Relaxed structures: P63mc CdSe(0001)A on R-3 Zn2SiO4(21-31)

8 cells of CdSe(0001)A on 1 of Zn2SiO4(21-31), with [11-20] along [1-10-1]; the film is strained by +1.3% and −3.5% in the plane and +1.0% along its normal. The learned potential PET-MAD placed the film on the substrate, for up to three pairs of terminations. DFT then relaxed up to 6 Å on each side of the interface, with the rest of the substrate held and the rest of the film rigid, and the same atoms of each slab alone.

The interface (56 Cd, 120 O, 56 Se, 30 Si and 60 Zn atoms), relaxed in r2SCAN+rVV10:
322
Lattice="8.6096 0 0 0.6978 14.738 0 0 0 57.6" pbc="T T F"
O 7.141 8.375 6.733
O 7.817 0.298 6.816
O 1.213 3.754 7.016
Zn 0.173 2.161 7.069
O 4.536 7.956 7.101
O 1.685 13.054 7.14
Zn 6.033 0.001 7.245
Zn 7.267 10.04 7.303
O 5.34 13.546 7.279
Zn 2.918 7.164 7.431
O 7.08 3.221 7.549
O 1.406 8.215 7.564
Zn 7.737 5.022 7.746
Si 5.985 7.808 7.72
Zn 2.54 11.674 7.941
Si 0.967 14.278 7.86
O 6.326 6.253 8.136
O 6.977 11.639 8.068
O 1.166 0.851 8.225
O 3.179 5.382 8.157
Si 1.848 4.433 8.346
O 4.32 11.287 8.421
Si 5.53 12.406 8.376
O 5.834 1.226 8.761
O 0.617 5.411 8.837
O 1.19 10.537 8.811
Si 6.517 2.674 8.986
Si 1.399 8.905 9.001
O 6.031 8.813 9.094
Zn 4.874 5.455 9.176
O 8.85 13.689 9.254
Zn 8.43 11.81 9.413
O 2.215 3.345 9.507
O 5.386 3.646 9.641
O 2.852 8.619 9.736
Zn 4.411 9.733 9.665
Zn 0.981 1.905 9.831
O 5.676 13.022 9.888
O 7.785 2.653 10.024
O 8.885 8.294 10.018
Zn 5.361 0.136 10.276
Zn 8.832 6.402 10.428
Zn 3.809 2.963 10.537
Zn 7.222 9.054 10.632
O 4.868 6.451 10.883
O 3.837 1.081 11.013
O 7.708 10.918 10.977
Zn 3.158 7.333 11.148
O 1.235 0.616 11.235
Zn 9.055 14.152 11.175
O 7.311 5.6 11.328
O 1.815 5.985 11.464
O 4.378 10.481 11.546
O 6.723 0.327 11.63
Zn 7.657 3.726 11.647
Zn 5.048 12.319 11.584
Si 2.686 0.438 11.947
Si 6.092 6.483 11.969
O 3.446 3.97 12.152
O 6.654 7.997 12.174
O 3.657 13.584 12.222
O 9.205 12.607 12.41
Si 2.067 4.767 12.504
Si 7.938 11.569 12.463
O 0.8 3.728 12.556
O 6.348 2.752 12.744
O 3.352 8.339 12.792
O 6.559 12.365 12.814
Si 6.622 1.16 13.019
Si 3.913 9.853 12.997
Zn 2.351 12.616 13.314
O 2.548 1.247 13.356
Zn 4.952 3.995 13.381
O 5.649 5.825 13.402
O 8.212 10.373 13.533
O 2.724 10.751 13.675
O 8.049 0.97 13.799
Zn 0.921 2.216 13.794
Zn 6.873 8.998 13.835
O 5.447 0.521 13.947
O 2.291 5.443 13.978
O 5.16 9.877 14.049
Zn 2.771 7.289 14.321
Zn 6.183 13.375 14.424
Zn 1.185 10.063 14.632
Zn 3.899 1.411 14.735
O 2.209 13.561 15.007
O 4.38 3.257 15.078
O 1.223 8.179 15.108
Zn 9.105 14.44 15.22
Zn 5.749 6.484 15.261
O 7.231 7.731 15.257
O 4.644 12.688 15.38
O 7.766 13.065 15.523
O 1.022 2.876 15.653
Zn 1.718 4.705 15.674
O 4.122 7.454 15.699
Zn 5.017 10.822 15.742
Si 8.658 7.54 16.037
Si 3.455 13.586 16.058
O 0.809 11.073 16.242
O 3.319 0.361 16.263
O 0.322 5.948 16.311
O 5.87 4.972 16.499
Si 4.603 3.934 16.552
O 6.773 10.831 16.645
Si 8.039 11.869 16.593
O 3.711 9.855 16.833
O 8.626 0.704 16.881
O 3.224 4.73 16.903
Si 0.578 2.217 17.086
Si 3.984 8.263 17.108
Zn 7.626 4.981 17.403
O 8.52 8.349 17.446
Zn 2.315 11.098 17.47
O 3.011 12.927 17.492
O 4.877 2.738 17.622
O 7.998 3.115 17.764
Zn 3.538 1.363 17.924
O 5.411 8.072 17.888
Zn 6.893 9.319 17.883
O 2.81 7.624 18.036
O 1.824 2.242 18.138
O 8.263 12.546 18.067
Zn 8.743 14.392 18.41
Zn 2.848 5.74 18.513
Zn 6.459 2.428 18.721
Zn 1.262 8.514 18.824
O 7.483 5.926 19.096
O 6.497 0.544 19.197
O 1.742 10.36 19.167
O 3.896 0.096 19.346
Zn 5.77 6.805 19.31
Zn 3.112 13.587 19.351
O 1.309 5.053 19.47
O 4.431 5.43 19.612
O 6.994 9.979 19.742
Zn 1.682 3.187 19.831
Zn 7.691 11.808 19.763
O 1.485 14.556 19.788
Si 8.729 5.95 20.147
Si 6.021 14.643 20.126
O 6.083 3.438 20.331
O 0.681 7.464 20.353
O 6.295 13.051 20.401
Si 1.966 11.036 20.641
O 3.233 12.075 20.588
O 3.438 3.196 20.735
Si 4.704 4.234 20.682
O 0.376 2.219 20.922
O 5.989 7.807 20.97
O 0.587 11.833 20.992
Si 0.653 0.629 21.194
Si 6.55 9.319 21.172
O 5.184 0.716 21.536
Zn 4.987 12.08 21.491
Zn 7.574 3.451 21.568
O 8.299 5.277 21.579
O 2.265 9.824 21.692
O 5.363 10.217 21.856
O 2.078 0.445 21.973
Zn 3.56 1.686 21.962
Zn 0.911 8.482 22.023
O 8.081 0.015 22.126
O 4.941 4.889 22.172
O 7.797 9.336 22.218
Zn 5.413 6.739 22.467
Zn 8.796 12.861 22.566
Zn 3.836 9.534 22.84
Zn 6.535 0.892 22.91
O 3.86 7.619 23.226
O 4.856 13.051 23.173
O 6.835 2.791 23.259
Zn 8.374 5.997 23.399
Zn 3.108 13.858 23.355
O 1.277 7.229 23.53
O 7.274 12.155 23.498
O 1.835 12.423 23.471
O 3.575 2.398 23.811
O 6.804 7.007 23.793
Zn 4.563 4.135 23.934
Zn 7.526 10.292 23.899
Si 2.774 6.965 24.23
Si 6.11 13.053 24.214
O 3.008 5.35 24.414
O 6.727 14.546 24.434
O 8.509 4.394 24.542
O 3.383 10.486 24.465
O 0.751 10.242 24.625
Si 1.986 11.331 24.677
Si 7.249 3.352 24.751
O 6.123 9.365 24.929
O 2.575 0.12 25.031
Zn 1.71 4.111 24.969
Si 3.17 1.632 25.219
Si 6.518 7.781 25.206
O 5.97 4.214 25.304
Zn 0.937 8.546 25.499
O 5.693 12.413 25.646
O 7.61 2.068 25.666
O 2.639 7.73 25.654
Zn 4.834 10.662 25.709
O 2.004 2.546 25.919
O 5.335 7.001 25.982
Zn 6.179 0.812 26.078
O 7.916 7.786 26.054
O 2.048 12.096 26.072
O 4.446 1.602 26.189
Zn 2.838 13.665 26.521
Zn 5.794 5.333 26.969
Cd 0.401 1.893 27.399
Cd 4.035 8.203 27.463
Cd 6.474 12.289 27.818
Cd 7.844 8.664 28.204
Se 4.211 10.9 28.153
Se 8.712 11.079 28.287
Se 6.379 0.083 28.444
Cd 4.098 1.485 28.376
Se 7.991 4.053 28.384
Cd 1.69 5.183 28.413
Se 4.051 4.097 28.457
Se 1.879 0.093 28.559
Se 1.743 7.708 28.711
Se 5.999 7.061 28.885
Cd 4.354 10.969 30.826
Cd 8.573 11.151 30.871
Cd 8.239 3.661 30.977
Cd 3.975 3.876 31.106
Cd 6.004 0.009 31.172
Cd 1.92 7.471 31.303
Cd 2.406 14.614 31.274
Cd 6.284 7.327 31.437
Se 8.181 1.228 32.008
Se 3.834 1.314 31.961
Se 1.746 4.923 32.017
Se 2.212 12.136 31.984
Se 6.414 12.271 31.967
Se 6.174 4.809 32.117
Se 4.119 8.649 32.082
Se 8.378 8.744 32.085
Cd 3.86 1.25 34.672
Cd 8.165 1.25 34.672
Cd 1.883 4.935 34.672
Cd 6.187 4.935 34.672
Cd 4.209 8.619 34.672
Cd 8.514 8.619 34.672
Cd 2.231 12.304 34.672
Cd 6.536 12.304 34.672
Se 1.699 0.031 35.585
Se 6.004 0.031 35.585
Se 4.026 3.716 35.585
Se 8.331 3.716 35.585
Se 2.048 7.4 35.585
Se 6.353 7.4 35.585
Se 4.375 11.085 35.585
Se 8.68 11.085 35.585
Cd 1.666 0.024 38.233
Cd 5.971 0.024 38.233
Cd 3.993 3.708 38.233
Cd 8.297 3.708 38.233
Cd 2.015 7.393 38.233
Cd 6.319 7.393 38.233
Cd 4.341 11.077 38.233
Cd 8.646 11.077 38.233
Se 3.826 1.242 39.143
Se 8.131 1.242 39.143
Se 1.848 4.926 39.143
Se 6.153 4.926 39.143
Se 4.175 8.611 39.143
Se 8.48 8.611 39.143
Se 2.197 12.296 39.143
Se 6.502 12.296 39.143
Cd 3.86 1.25 41.792
Cd 8.165 1.25 41.792
Cd 1.883 4.935 41.792
Cd 6.187 4.935 41.792
Cd 4.209 8.619 41.792
Cd 8.514 8.619 41.792
Cd 2.231 12.304 41.792
Cd 6.536 12.304 41.792
Se 1.699 0.031 42.705
Se 6.004 0.031 42.705
Se 4.026 3.716 42.705
Se 8.331 3.716 42.705
Se 2.048 7.4 42.705
Se 6.353 7.4 42.705
Se 4.375 11.085 42.705
Se 8.68 11.085 42.705
Cd 1.666 0.024 45.353
Cd 5.971 0.024 45.353
Cd 3.993 3.708 45.353
Cd 8.297 3.708 45.353
Cd 2.015 7.393 45.353
Cd 6.319 7.393 45.353
Cd 4.341 11.077 45.353
Cd 8.646 11.077 45.353
Se 3.818 1.237 46.203
Se 8.134 1.237 46.205
Se 6.151 4.935 46.198
Se 4.178 8.606 46.205
Se 8.472 8.606 46.203
Se 2.195 12.304 46.198
Se 1.84 4.927 46.392
Se 6.494 12.296 46.392
Cd 8.381 1.13 48.815
Cd 3.741 1.163 48.834
Cd 6.252 5.137 48.812
Cd 4.425 8.499 48.815
Cd 8.394 8.532 48.834
Cd 2.296 12.506 48.812
Cd 1.83 4.92 49.103
Cd 6.484 12.289 49.103
Se 6.053 0.105 49.828
Se 4.109 3.705 49.769
Se 2.097 7.474 49.828
Se 8.763 11.075 49.769
Se 8.234 3.628 49.891
Se 4.278 10.997 49.891
Se 1.751 0.029 50.049
Se 6.405 7.397 50.049
Cd 6.103 2.481 50.88
Cd 2.147 9.85 50.88

The strained slab of P63mc CdSe(0001)A alone (56 Cd and 56 Se atoms), relaxed in r2SCAN+rVV10:
112
Lattice="8.6096 0 0 0.6978 14.738 0 0 0 35.84" pbc="T T F"
Se 5.982 0.026 6.739
Cd 3.674 1.348 6.704
Cd 8.298 1.345 6.695
Se 4.228 3.837 6.706
Se 8.037 3.888 6.7
Cd 1.837 4.735 6.702
Se 6.34 7.123 6.698
Se 2.026 7.395 6.739
Cd 4.342 8.714 6.695
Cd 8.328 8.717 6.704
Se 8.881 11.206 6.706
Se 4.081 11.257 6.699
Cd 6.49 12.104 6.702
Se 2.384 14.492 6.698
Cd 3.996 3.73 9.34
Cd 8.208 3.748 9.338
Cd 6.293 7.341 9.335
Cd 4.252 11.117 9.338
Cd 8.65 11.099 9.34
Cd 2.337 14.71 9.335
Cd 5.948 0.027 9.419
Cd 1.992 7.396 9.419
Se 3.775 1.251 10.286
Se 8.123 1.259 10.281
Se 1.806 4.904 10.284
Se 6.101 4.93 10.348
Se 4.167 8.628 10.281
Se 8.429 8.62 10.286
Se 2.145 12.299 10.348
Se 6.46 12.274 10.284
Cd 3.857 1.247 12.94
Cd 8.162 1.247 12.94
Cd 1.879 4.932 12.94
Cd 6.184 4.932 12.94
Cd 4.206 8.616 12.94
Cd 8.511 8.616 12.94
Cd 2.228 12.301 12.94
Cd 6.533 12.301 12.94
Se 1.695 0.028 13.852
Se 6 0.028 13.852
Se 4.022 3.712 13.852
Se 8.327 3.712 13.852
Se 2.044 7.397 13.852
Se 6.349 7.397 13.852
Se 4.371 11.081 13.852
Se 8.676 11.081 13.852
Cd 1.662 0.021 16.501
Cd 5.967 0.021 16.501
Cd 3.989 3.705 16.501
Cd 8.294 3.705 16.501
Cd 2.011 7.389 16.501
Cd 6.316 7.389 16.501
Cd 4.338 11.074 16.501
Cd 8.643 11.074 16.501
Se 3.823 1.239 17.411
Se 8.127 1.239 17.411
Se 1.845 4.923 17.411
Se 6.149 4.923 17.411
Se 4.172 8.608 17.411
Se 8.476 8.608 17.411
Se 2.194 12.292 17.411
Se 6.498 12.292 17.411
Cd 3.857 1.247 20.06
Cd 8.162 1.247 20.06
Cd 1.879 4.932 20.06
Cd 6.184 4.932 20.06
Cd 4.206 8.616 20.06
Cd 8.511 8.616 20.06
Cd 2.228 12.301 20.06
Cd 6.533 12.301 20.06
Se 1.695 0.028 20.973
Se 6 0.028 20.973
Se 4.022 3.712 20.973
Se 8.327 3.712 20.973
Se 2.044 7.397 20.973
Se 6.349 7.397 20.973
Se 4.371 11.081 20.973
Se 8.676 11.081 20.973
Cd 1.662 0.021 23.621
Cd 5.967 0.021 23.621
Cd 3.989 3.705 23.621
Cd 8.294 3.705 23.621
Cd 2.011 7.389 23.621
Cd 6.316 7.389 23.621
Cd 4.338 11.074 23.621
Cd 8.643 11.074 23.621
Se 3.814 1.234 24.471
Se 8.13 1.234 24.473
Se 6.147 4.931 24.466
Se 4.174 8.603 24.473
Se 8.468 8.603 24.471
Se 2.191 12.3 24.466
Se 1.836 4.924 24.66
Se 6.49 12.293 24.66
Cd 8.378 1.127 27.083
Cd 3.737 1.16 27.102
Cd 6.248 5.134 27.08
Cd 4.422 8.496 27.083
Cd 8.391 8.529 27.102
Cd 2.292 12.503 27.08
Cd 1.827 4.917 27.37
Cd 6.48 12.286 27.37
Se 4.105 3.702 28.037
Se 8.759 11.071 28.037
Se 6.049 0.102 28.096
Se 2.093 7.471 28.096
Se 8.23 3.625 28.159
Se 4.274 10.994 28.159
Se 1.747 0.025 28.317
Se 6.401 7.394 28.317
Cd 6.1 2.478 29.148
Cd 2.144 9.847 29.148

The interface (56 Cd, 120 O, 56 Se, 30 Si and 60 Zn atoms), relaxed in r2SCAN+rVV10:
322
Lattice="8.6096 0 0 0.6978 14.738 0 0 0 57.6" pbc="T T F"
O 7.141 8.375 6.719
O 7.817 0.298 6.801
O 1.213 3.754 7.002
Zn 0.173 2.161 7.055
O 4.536 7.956 7.087
O 1.685 13.054 7.126
Zn 6.033 0.001 7.231
Zn 7.267 10.04 7.289
O 5.34 13.546 7.265
Zn 2.918 7.164 7.417
O 7.08 3.221 7.535
O 1.406 8.215 7.55
Zn 7.737 5.022 7.732
Si 5.985 7.808 7.706
Si 0.967 14.278 7.846
Zn 2.54 11.674 7.927
O 3.179 5.382 8.143
O 6.326 6.253 8.122
O 6.977 11.639 8.054
O 1.166 0.851 8.211
Si 1.848 4.433 8.332
O 4.32 11.287 8.407
Si 5.53 12.406 8.361
O 5.834 1.226 8.747
O 0.617 5.411 8.823
O 1.19 10.537 8.797
Si 6.517 2.674 8.972
Si 1.399 8.905 8.986
O 6.031 8.813 9.08
Zn 4.874 5.455 9.162
O 8.85 13.689 9.24
Zn 8.43 11.81 9.399
O 2.215 3.345 9.493
O 5.386 3.646 9.627
O 2.852 8.619 9.722
Zn 4.411 9.733 9.65
Zn 0.981 1.905 9.817
O 5.676 13.022 9.874
O 7.785 2.653 10.01
O 8.885 8.294 10.004
Zn 5.361 0.136 10.262
Zn 8.832 6.402 10.414
Zn 3.809 2.963 10.523
Zn 7.222 9.054 10.618
O 4.868 6.451 10.869
O 3.837 1.081 10.999
O 7.708 10.918 10.963
Zn 3.158 7.333 11.134
O 1.235 0.616 11.221
Zn 9.055 14.152 11.161
O 7.311 5.6 11.314
O 1.815 5.985 11.45
O 4.378 10.481 11.532
O 6.723 0.327 11.616
Zn 7.657 3.726 11.633
Zn 5.048 12.319 11.57
Si 2.686 0.438 11.933
Si 6.092 6.483 11.955
O 3.446 3.97 12.138
O 6.654 7.997 12.16
O 3.657 13.584 12.208
Si 7.938 11.569 12.449
O 9.205 12.607 12.396
O 0.8 3.728 12.542
Si 2.067 4.767 12.49
O 6.348 2.752 12.73
O 3.352 8.339 12.778
O 6.559 12.365 12.8
Si 6.622 1.16 13.005
Si 3.913 9.853 12.983
O 2.548 1.247 13.342
Zn 2.351 12.616 13.3
Zn 4.952 3.995 13.367
O 5.649 5.825 13.388
O 8.212 10.373 13.518
O 2.724 10.751 13.661
O 8.049 0.97 13.785
Zn 0.921 2.216 13.78
Zn 6.873 8.998 13.821
O 5.447 0.521 13.933
O 2.291 5.443 13.964
O 5.16 9.877 14.034
Zn 2.771 7.289 14.306
Zn 6.183 13.375 14.409
Zn 1.185 10.063 14.618
Zn 3.899 1.411 14.721
O 2.209 13.561 14.993
O 4.38 3.257 15.063
O 1.223 8.179 15.094
Zn 5.749 6.484 15.247
O 7.231 7.731 15.242
Zn 9.105 14.44 15.207
O 4.644 12.688 15.366
O 7.766 13.065 15.509
O 1.022 2.876 15.639
Zn 1.718 4.705 15.66
O 4.122 7.454 15.685
Zn 5.017 10.822 15.728
Si 8.658 7.54 16.023
Si 3.455 13.586 16.044
O 3.319 0.361 16.249
O 0.809 11.073 16.228
O 0.322 5.948 16.297
Si 4.603 3.934 16.538
O 5.87 4.972 16.485
O 6.773 10.831 16.631
Si 8.039 11.869 16.579
O 3.711 9.855 16.819
O 8.626 0.704 16.867
O 3.224 4.73 16.889
Si 0.578 2.217 17.072
Si 3.984 8.263 17.094
Zn 7.626 4.981 17.389
O 8.52 8.349 17.431
Zn 2.315 11.098 17.456
O 3.011 12.927 17.478
O 4.877 2.738 17.608
O 7.998 3.115 17.75
Zn 3.538 1.363 17.91
O 5.411 8.072 17.874
Zn 6.893 9.319 17.869
O 2.81 7.624 18.022
O 1.824 2.242 18.124
O 8.263 12.546 18.053
Zn 8.743 14.392 18.396
Zn 2.848 5.74 18.499
Zn 6.459 2.428 18.707
Zn 1.262 8.514 18.81
O 7.483 5.926 19.082
O 6.497 0.544 19.183
O 1.742 10.36 19.153
O 3.896 0.096 19.332
Zn 5.77 6.805 19.296
Zn 3.112 13.587 19.337
O 1.309 5.053 19.456
O 4.431 5.43 19.598
O 6.994 9.979 19.728
Zn 7.691 11.808 19.749
Zn 1.682 3.187 19.817
O 1.485 14.556 19.774
Si 8.729 5.95 20.133
Si 6.021 14.643 20.112
O 6.083 3.438 20.317
O 0.681 7.464 20.339
O 6.295 13.051 20.387
Si 1.966 11.036 20.627
O 3.233 12.075 20.574
O 3.438 3.196 20.721
Si 4.704 4.234 20.668
O 0.376 2.219 20.908
O 5.989 7.807 20.956
O 0.587 11.833 20.978
Si 0.653 0.627 21.181
Si 6.513 9.33 21.157
Zn 4.994 12.042 21.442
O 5.197 0.749 21.489
Zn 7.537 3.456 21.629
O 8.253 5.298 21.569
O 2.184 9.863 21.713
O 5.274 10.174 21.797
O 2.083 0.407 21.939
Zn 0.782 8.566 21.914
Zn 3.558 1.647 21.963
O 8.1 0.006 22.138
O 5.017 4.859 22.142
O 7.72 9.418 22.247
O 3.572 7.345 22.358
Zn 5.442 6.726 22.483
Zn 8.858 12.849 22.601
Zn 3.778 9.284 22.656
Zn 6.544 0.959 22.856
O 4.846 13.004 23.093
Zn 3.175 13.868 23.34
O 6.823 2.815 23.381
Zn 8.172 6.032 23.401
O 1.071 7.272 23.352
Si 2.627 6.731 23.531
O 7.303 12.187 23.524
Zn 4.162 3.964 23.662
O 2.564 5.113 23.68
O 1.811 12.469 23.797
O 3.682 2.111 23.895
O 6.641 7.117 23.984
Zn 7.735 10.351 23.979
Si 6.082 13.1 24.173
O 3.517 10.352 24.28
O 6.535 14.653 24.273
O 8.198 4.589 24.688
O 0.939 10.081 24.711
Si 2.168 11.154 24.735
Si 6.854 3.656 24.817
O 3.121 7.537 24.86
O 2.335 0.099 25.034
O 5.484 4.563 24.973
Zn 1.428 4.238 25.213
O 6.473 9.472 25.198
Si 3.114 1.521 25.348
Zn 1.312 8.217 25.301
Zn 5.05 10.734 25.316
Si 6.753 7.865 25.464
O 5.609 12.479 25.582
Zn 4.376 6.026 25.849
Zn 1.813 13.68 25.905
Zn 6.216 0.857 25.962
O 2.102 2.613 25.979
O 6.965 2.663 26.101
O 8.261 7.696 26.073
O 2.479 11.793 26.21
O 4.324 1.198 26.407
O 5.668 7.258 26.498
Se 8.246 13.692 26.671
Se 2.274 5.712 26.891
Cd 6.677 3.459 28.228
Cd 4.231 0.035 28.29
Cd 2.316 3.557 28.332
Cd 8.929 7.162 28.266
Cd 2.778 11 28.273
Cd 4.921 7.34 28.66
Cd 7.258 11.354 28.666
Cd 9.225 14.703 28.877
Se 2.611 8.552 29.171
Se 4.909 12.303 29.19
Se 4.648 4.785 29.313
Se 7.052 8.756 29.31
Se 2.138 1.189 29.386
Se 8.657 4.759 29.372
Se 6.31 1.176 29.49
Se 0.874 12.173 29.64
Cd 4.669 4.873 31.937
Cd 2.659 8.59 31.877
Cd 4.978 12.274 31.924
Cd 2.328 1.221 32.022
Cd 0.321 4.887 31.976
Cd 6.982 8.566 31.962
Cd 6.607 1.231 32.086
Cd 0.68 12.248 32.219
Se 2.485 3.675 32.907
Se 6.79 3.675 32.907
Se 0.507 7.359 32.907
Se 4.812 7.359 32.907
Se 2.834 11.043 32.907
Se 7.139 11.043 32.907
Se 0.856 14.728 32.907
Se 5.161 14.728 32.907
Cd 2.451 3.666 35.556
Cd 6.756 3.666 35.556
Cd 0.473 7.351 35.556
Cd 4.778 7.351 35.556
Cd 2.8 11.035 35.556
Cd 7.105 11.035 35.556
Cd 0.822 14.72 35.556
Cd 5.127 14.72 35.556
Se 2.285 1.201 36.469
Se 6.59 1.201 36.469
Se 0.308 4.885 36.469
Se 4.612 4.885 36.469
Se 2.635 8.57 36.469
Se 6.939 8.57 36.469
Se 0.656 12.254 36.469
Se 4.961 12.254 36.469
Cd 2.319 1.208 39.117
Cd 6.624 1.208 39.117
Cd 0.341 4.893 39.117
Cd 4.646 4.893 39.117
Cd 2.668 8.577 39.117
Cd 6.973 8.577 39.117
Cd 0.69 12.262 39.117
Cd 4.995 12.262 39.117
Se 2.485 3.675 40.027
Se 6.79 3.675 40.027
Se 0.507 7.359 40.027
Se 4.812 7.359 40.027
Se 2.834 11.043 40.027
Se 7.139 11.043 40.027
Se 0.856 14.728 40.027
Se 5.161 14.728 40.027
Cd 2.451 3.666 42.676
Cd 6.756 3.666 42.676
Cd 0.473 7.351 42.676
Cd 4.778 7.351 42.676
Cd 2.8 11.035 42.676
Cd 7.105 11.035 42.676
Cd 0.822 14.72 42.676
Cd 5.127 14.72 42.676
Se 2.285 1.201 43.589
Se 6.59 1.201 43.589
Se 0.308 4.885 43.589
Se 4.612 4.885 43.589
Se 2.635 8.57 43.589
Se 6.939 8.57 43.589
Se 0.656 12.254 43.589
Se 4.961 12.254 43.589
Cd 2.351 1.212 46.237
Cd 6.657 1.219 46.231
Cd 0.383 4.901 46.233
Cd 4.684 4.896 46.23
Cd 2.702 8.588 46.231
Cd 7.005 8.581 46.237
Cd 0.728 12.265 46.23
Cd 5.037 12.27 46.233
Se 6.832 3.684 47.091
Se 2.876 11.053 47.091
Se 4.499 -0.001 47.159
Se 2.526 3.676 47.163
Se 0.543 7.368 47.159
Se 4.845 7.363 47.165
Se 7.18 11.045 47.163
Se 0.889 14.732 47.165
Cd 6.76 3.686 49.741
Cd 4.323 7.108 49.729
Cd 2.804 11.055 49.741
Cd 8.977 14.477 49.729
Cd 2.479 4.147 49.757
Cd 0.87 7.14 49.769
Cd 7.133 11.516 49.757
Cd 5.524 14.509 49.769
Se 0.266 4.879 50.837
Se 4.92 12.248 50.837
Se 6.586 1.289 50.864
Se 4.675 4.849 50.88
Se 2.63 8.658 50.864
Se 0.719 12.218 50.88

The strained slab of P63mc CdSe(0001)A alone (56 Cd and 56 Se atoms), relaxed in r2SCAN+rVV10:
112
Lattice="8.6096 0 0 0.6978 14.738 0 0 0 38.4" pbc="T T F"
Se 2.508 6.114 7.063
Se 7.164 13.486 7.064
Cd 2.422 3.896 8.647
Cd 0.613 7.252 8.635
Cd 7.079 11.267 8.648
Cd 5.267 14.622 8.638
Cd 4.468 7.204 8.683
Cd 9.128 14.573 8.679
Se 2.235 1.198 9.299
Se 6.889 8.568 9.3
Cd 6.763 3.688 9.768
Cd 2.81 11.057 9.762
Se 6.529 1.182 9.936
Se 0.326 4.929 9.937
Se 4.544 4.88 9.947
Se 2.569 8.553 9.936
Se 0.592 12.251 9.946
Se 4.983 12.297 9.938
Cd 2.335 1.206 12.142
Cd 6.989 8.576 12.139
Cd 6.628 1.18 12.549
Cd 2.672 8.549 12.549
Cd 0.361 4.898 12.552
Cd 4.625 4.906 12.56
Cd 0.669 12.274 12.559
Cd 5.014 12.266 12.553
Se 2.491 3.672 13.364
Se 6.796 3.672 13.364
Se 0.513 7.356 13.364
Se 4.818 7.356 13.364
Se 2.84 11.041 13.364
Se 7.145 11.041 13.364
Se 0.862 14.725 13.364
Se 5.167 14.725 13.364
Cd 2.457 3.664 16.012
Cd 6.761 3.664 16.012
Cd 0.479 7.348 16.012
Cd 4.784 7.348 16.012
Cd 2.806 11.033 16.012
Cd 7.11 11.033 16.012
Cd 0.828 14.717 16.012
Cd 5.133 14.717 16.012
Se 2.291 1.198 16.925
Se 6.596 1.198 16.925
Se 0.313 4.883 16.925
Se 4.618 4.883 16.925
Se 2.64 8.567 16.925
Se 6.945 8.567 16.925
Se 0.662 12.252 16.925
Se 4.967 12.252 16.925
Cd 2.325 1.206 19.573
Cd 6.629 1.206 19.573
Cd 0.347 4.89 19.573
Cd 4.652 4.89 19.573
Cd 2.674 8.575 19.573
Cd 6.978 8.575 19.573
Cd 0.696 12.259 19.573
Cd 5 12.259 19.573
Se 2.491 3.672 20.484
Se 6.796 3.672 20.484
Se 0.513 7.356 20.484
Se 4.818 7.356 20.484
Se 2.84 11.041 20.484
Se 7.145 11.041 20.484
Se 0.862 14.725 20.484
Se 5.167 14.725 20.484
Cd 2.457 3.664 23.133
Cd 6.761 3.664 23.133
Cd 0.479 7.348 23.133
Cd 4.784 7.348 23.133
Cd 2.806 11.033 23.133
Cd 7.11 11.033 23.133
Cd 0.828 14.717 23.133
Cd 5.133 14.717 23.133
Se 2.291 1.198 24.045
Se 6.596 1.198 24.045
Se 0.313 4.883 24.045
Se 4.618 4.883 24.045
Se 2.64 8.567 24.045
Se 6.945 8.567 24.045
Se 0.662 12.252 24.045
Se 4.967 12.252 24.045
Cd 2.357 1.209 26.693
Cd 6.663 1.216 26.687
Cd 0.389 4.898 26.689
Cd 4.689 4.893 26.686
Cd 2.708 8.585 26.687
Cd 7.01 8.578 26.693
Cd 0.733 12.262 26.686
Cd 5.042 12.267 26.689
Se 6.837 3.681 27.547
Se 2.881 11.05 27.547
Se 2.532 3.673 27.619
Se 0.549 7.366 27.615
Se 4.851 7.36 27.622
Se 7.185 11.042 27.619
Se 0.895 14.729 27.622
Se 5.202 14.735 27.615
Cd 6.766 3.683 30.198
Cd 2.485 4.144 30.213
Cd 0.876 7.137 30.225
Cd 4.329 7.105 30.185
Cd 2.81 11.052 30.198
Cd 7.138 11.513 30.213
Cd 5.53 14.506 30.225
Cd 8.983 14.474 30.185
Se 6.592 1.287 31.321
Se 4.681 4.847 31.337
Se 0.272 4.876 31.293
Se 2.636 8.656 31.321
Se 0.725 12.216 31.337
Se 4.926 12.245 31.293
